Relaxed surfaces of Cr3Te2S2 (C2/m)

Miller indices refer to the conventional cell with roughly a = 13.2 Å, b = 3.8 Å, c = 6.5 Å, beta = 113.5°. A slab's termination, or an adsorbate's site, needn't be the most stable one. Unless it was free, the lattice is the bulk crystal's, which may come from another functional.

A (001) slab (6 Cr, 4 S and 4 Te atoms, net moment 20 μB), relaxed in r2SCAN:
14
Lattice="3.8031 0 0 1.9015 6.6113 0 0 0 24.0051" pbc="T T F"
Te 1.902 3.345 7.122
Cr 3.803 5.276 7.835
S 3.803 0.148 8.042
Cr 3.803 2.434 8.989
S 3.803 4.618 10.094
Cr 1.902 6.102 10.364
Te 1.902 1.536 10.836
Te 1.902 5.953 13.169
Cr 1.902 1.387 13.641
S 3.803 2.871 13.911
Cr 3.803 5.056 15.016
S 1.902 0.73 15.963
Cr 3.803 2.213 16.17
Te 1.902 4.144 16.883
